Relaxed point defects in AgI (P63mc)

Each is one defect in a periodic cell, named by the atoms that it adds and removes. Nearby atoms may have rearranged, and its site needn't be the most stable one. Unless it was free, the lattice is the bulk crystal's, which may come from another functional.

One interstitial H atom (Ag24HI24, charge +1), loosely relaxed in r2SCAN:
49
Lattice="9.3014 0 -7.597 -4.6507 8.0552 -7.597 4.6507 8.0552 7.597" pbc="T T T"
Ag 4.664 5.374 -11.386
Ag 2.052 9.27 -11.262
H 4.659 10.735 -9.867
I 4.636 5.372 -8.555
I 2.251 9.339 -8.43
I 7.044 9.351 -8.416
Ag 4.642 10.734 -7.833
Ag 2.289 6.601 -7.567
Ag 6.943 6.625 -7.551
Ag 7.043 14.776 -7.551
I 4.66 10.749 -4.922
I 4.649 2.718 -4.808
I -2.337 6.696 -4.803
I 2.345 6.722 -4.742
I 6.967 6.726 -4.727
I 0.03 10.77 -4.734
I 9.296 10.763 -4.745
I 6.984 14.756 -4.727
I 9.315 2.687 -4.012
Ag 0.009 5.39 -3.857
Ag 2.392 9.42 -3.851
Ag 6.944 9.442 -3.852
Ag 4.643 13.377 -3.852
Ag 4.654 5.372 -3.8
Ag 9.33 5.692 -3.644
Ag -1.964 9.185 -3.617
Ag -0.019 2.664 -1.178
I 2.384 1.301 -0.992
I -0.006 5.428 -0.985
I 4.647 5.358 -0.964
I 2.329 9.398 -1.002
I 6.945 9.401 -1.006
I 11.538 9.353 -0.999
I -0.015 13.417 -0.958
I 4.633 13.401 -1.005
I 9.289 5.449 -0.821
Ag 2.353 6.733 -0.058
Ag 9.242 10.747 -0.056
Ag 2.324 14.724 -0.054
Ag 4.604 2.733 0.037
Ag 6.891 6.77 0.02
Ag 4.639 10.734 -0.035
Ag 0.088 10.77 0.027
I 2.352 6.708 2.79
I 6.974 6.697 2.848
I 4.659 10.743 2.822
Ag 2.312 9.392 3.723
Ag 7.003 9.383 3.73
Ag 4.654 5.393 3.809

One interstitial H atom (Ag24HI24, charge -1), relaxed in r2SCAN:
49
Lattice="9.3014 0 -7.597 -4.6507 8.0552 -7.597 4.6507 8.0552 7.597" pbc="T T T"
H 4.594 7.982 -13.989
Ag 4.653 5.509 -11.396
Ag 2.461 9.346 -11.406
Ag 6.892 9.337 -11.392
I 4.586 5.45 -8.518
I 6.926 9.309 -8.518
I 2.416 9.418 -8.525
Ag 7.108 6.597 -7.663
Ag 2.155 6.664 -7.674
Ag 4.682 10.914 -7.657
Ag -3.252 7.155 -7.25
Ag 7.789 15.228 -7.257
Ag 9.256 1.627 -7.211
I 4.773 2.685 -4.786
I 2.353 6.682 -4.767
I 7.02 6.76 -4.758
I -0.046 10.66 -4.803
I 4.621 10.766 -4.753
I 9.275 10.853 -4.801
I 9.335 2.861 -4.581
I -2.177 6.632 -4.577
I 6.82 14.696 -4.543
Ag 4.701 5.367 -3.827
Ag 2.306 9.386 -3.828
Ag 6.994 9.451 -3.832
Ag 0.165 5.28 -3.582
Ag 9.333 5.568 -3.579
Ag 4.472 13.352 -3.544
I 2.471 1.442 -1.153
I 11.426 9.52 -1.179
I -0.029 13.173 -1.2
I 4.719 5.416 -0.975
I 2.363 9.322 -0.982
I 6.903 9.414 -0.981
I 0.003 5.019 -0.801
I 9.634 5.559 -0.786
I 4.32 13.603 -0.761
Ag 2.219 6.605 -0.138
Ag 7.139 6.649 -0.128
Ag 4.637 10.896 -0.113
Ag 4.728 2.726 -0.039
Ag 0.007 10.59 -0.029
Ag 9.188 10.807 -0.013
I 6.981 6.692 2.74
I 2.316 6.759 2.739
I 4.711 10.756 2.752
Ag 4.635 5.366 3.577
Ag 7.034 9.386 3.616
Ag 2.342 9.453 3.591

One interstitial H atom (Ag24HI24, atomic moments summing to 0.8 μB), loosely relaxed in r2SCAN:
49
Lattice="9.3014 0 -7.597 -4.6507 8.0552 -7.597 4.6507 8.0552 7.597" pbc="T T T"
H 4.58 7.998 -14.387
Ag 4.656 5.396 -11.318
Ag 2.355 9.389 -11.324
Ag 6.966 9.387 -11.332
I 4.627 5.423 -8.481
I 6.945 9.343 -8.493
I 2.38 9.411 -8.486
Ag 4.528 2.735 -7.562
Ag 7.113 6.624 -7.618
Ag 2.189 6.655 -7.632
Ag 4.671 10.898 -7.633
Ag 9.26 1.753 -7.282
Ag -3.139 7.128 -7.306
Ag 7.67 15.153 -7.338
I -0.018 10.697 -4.752
I 9.287 10.794 -4.756
I 4.701 2.687 -4.732
I 2.337 6.705 -4.745
I 7.012 6.717 -4.739
I 4.652 10.775 -4.745
I 9.31 2.774 -4.636
I -2.258 6.677 -4.644
I 6.91 14.733 -4.627
Ag 4.673 5.385 -3.814
Ag 2.344 9.396 -3.814
Ag 6.973 9.406 -3.82
Ag 0.108 5.337 -3.653
Ag 9.33 5.495 -3.641
Ag 4.563 13.381 -3.621
I 2.443 1.418 -1.093
I 11.458 9.479 -1.122
I -0.012 13.227 -1.143
I 4.694 5.405 -0.96
I 2.363 9.35 -0.962
I 6.916 9.399 -0.968
I 0.003 5.02 -0.837
I 9.65 5.562 -0.822
I 4.336 13.612 -0.815
Ag 2.226 6.63 -0.121
Ag 7.122 6.648 -0.121
Ag 4.651 10.886 -0.104
Ag 4.724 2.742 0.013
Ag 0.022 10.595 0.015
I 2.314 6.726 2.751
I 7.012 6.707 2.752
I 4.678 10.78 2.763
Ag 4.659 5.386 3.579
Ag 2.355 9.415 3.607
Ag 6.971 9.388 3.642
